Relaxed structures: Ni5GeS2

In Ni5GeS2, one S atom in 8 was replaced by O or Br. All runs used one cell of 32 atoms, in which the atoms and the lattice relaxed.

O substituting for S in Ni5GeS2 (I4/mmm), 1 in 8, spin-polarized, relaxed in r2SCAN+rVV10 (doubtful: the cells may be in different spin or electronic states, so their differences needn't come from the stated change):
32
Lattice="-7.0525 0.0002 -0.0015 -0.0002 7.053 -0.0033 1.7613 1.7671 -8.5261" pbc="T T T"
Ni -5.29 1.768 -8.52
Ni -1.766 1.769 -8.504
Ge -3.527 3.531 -8.524
Ge -0.002 3.531 -8.522
Ni -5.29 5.292 -8.507
Ge -3.527 7.056 -8.524
Ge -0.002 7.055 -8.522
Ni -5.292 3.538 -6.751
Ni -5.291 7.05 -6.754
Ni -3.522 1.769 -6.749
Ni -0.009 1.768 -6.75
Ni -1.766 3.573 -6.743
Ni -3.488 5.295 -6.745
Ni -0.043 5.295 -6.745
Ni -1.766 7.017 -6.749
O -1.767 5.297 -5.835
S -5.291 1.768 -5.47
S -1.766 1.769 -5.467
S -5.292 5.294 -5.468
S -3.523 3.529 -3.057
S -0.003 3.529 -3.065
S -3.521 7.047 -3.067
S -0.004 7.048 -3.054
Ni -3.525 1.757 -1.779
Ni 0 1.764 -1.768
Ni -5.295 3.526 -1.779
Ni -1.758 3.526 -1.774
Ni -3.525 5.294 -1.773
Ni -0.001 5.287 -1.764
Ni -5.288 7.051 -1.772
Ni -1.764 7.051 -1.764
Ni -3.528 3.524 -0.04

O substituting for S in Ni5GeS2 (I4/mmm), 1 in 8, spin-polarized, relaxed in rVV10:
32
Lattice="-7.1788 -0.0001 -0.0001 0.0001 7.179 0.0005 1.7946 1.7941 -8.6002" pbc="T T T"
Ni -5.382 1.796 -8.594
Ni -1.797 1.796 -8.578
Ge -3.587 3.591 -8.596
Ge -0.003 3.591 -8.593
Ni -5.382 5.382 -8.577
Ge -3.587 7.176 -8.592
Ge -0.003 7.176 -8.59
Ni -3.582 1.794 -6.766
Ni -0.008 1.794 -6.768
Ni -5.384 3.596 -6.766
Ni -1.795 3.626 -6.76
Ni -3.551 5.383 -6.76
Ni -0.038 5.383 -6.762
Ni -1.794 7.14 -6.762
Ni -5.385 7.17 -6.767
O -1.795 5.382 -5.839
S -5.384 1.794 -5.475
S -1.795 1.794 -5.47
S -5.384 5.383 -5.47
S -3.586 3.593 -3.13
S -0.004 3.594 -3.136
S -3.585 7.175 -3.136
S -0.004 7.175 -3.123
Ni -3.587 1.79 -1.829
Ni -0.002 1.796 -1.824
Ni -5.389 3.592 -1.829
Ni -1.79 3.592 -1.824
Ni -3.587 5.389 -1.824
Ni -0.002 5.383 -1.818
Ni -5.382 7.177 -1.823
Ni -1.796 7.177 -1.818
Ni -3.591 3.587 -0.037

Br substituting for S in Ni5GeS2 (I4/mmm), 1 in 8, spin-polarized, relaxed in r2SCAN+rVV10 (doubtful: the cells may be in different spin or electronic states, so their differences needn't come from the stated change):
32
Lattice="-7.1066 0.0006 -0.0012 -0.0006 7.1066 0.0012 1.7751 1.7751 -8.665" pbc="T T T"
Ni -3.566 1.775 -6.912
Ni 0.009 1.775 -6.91
Ni -5.332 3.542 -6.912
Ni -1.778 3.544 -6.947
Ni -3.563 5.329 -6.947
Ni 0.006 5.328 -6.945
Ni -5.332 7.116 -6.91
Ni -1.779 7.113 -6.945
S -1.778 1.775 -5.655
S -5.332 5.329 -5.655
S -5.332 1.775 -5.625
Br -1.78 5.327 -5.317
S -3.558 3.549 -3.024
S 0.005 3.548 -3.047
S -3.559 7.113 -3.047
S 0.005 7.113 -3.037
Ni -3.553 1.771 -1.764
Ni 0 1.777 -1.755
Ni -5.336 3.554 -1.764
Ni -1.77 3.553 -1.768
Ni -3.554 5.337 -1.768
Ni 0 5.33 -1.76
Ni -5.33 7.108 -1.755
Ni -1.777 7.108 -1.76
Ge -5.329 1.778 -0.004
Ge -1.778 1.778 -0.005
Ni -3.553 3.555 -0.023
Ni -0.002 3.555 -0.001
Ge -5.33 5.33 -0.005
Ge -1.778 5.329 -0.006
Ni -3.553 7.106 -0.001
Ni -0.002 7.105 -0.004

Br substituting for S in Ni5GeS2 (I4/mmm), 1 in 8, spin-polarized, relaxed in rVV10:
32
Lattice="-7.2288 -0.0002 0 0.0002 7.2288 0 1.8072 1.8072 -8.761" pbc="T T T"
Ni -1.808 3.602 -6.999
Ni -3.627 5.421 -6.999
Ni 0.012 5.422 -6.999
Ni -1.807 7.241 -6.999
Ni -3.627 1.808 -6.945
Ni 0.012 1.807 -6.944
Ni -5.421 3.602 -6.945
Ni -5.421 7.241 -6.944
S -1.807 1.807 -5.682
S -5.422 5.421 -5.682
S -5.422 1.807 -5.641
Br -1.806 5.422 -5.311
S -3.62 3.608 -3.105
S 0.007 3.608 -3.122
S -3.621 7.235 -3.122
S 0.007 7.235 -3.115
Ni -3.614 1.802 -1.82
Ni 0 1.807 -1.812
Ni -5.427 3.614 -1.82
Ni -1.802 3.613 -1.824
Ni -3.616 5.427 -1.824
Ni 0.002 5.421 -1.816
Ni -5.421 7.228 -1.812
Ni -1.807 7.23 -1.816
Ge -5.417 1.812 0
Ge -1.812 1.812 0
Ni -3.613 3.615 -0.02
Ni -0.001 3.616 -0.007
Ge -5.416 5.416 0
Ge -1.812 5.417 -0.004
Ni -3.613 7.228 -0.007
Ni -0.001 7.228 -0.002
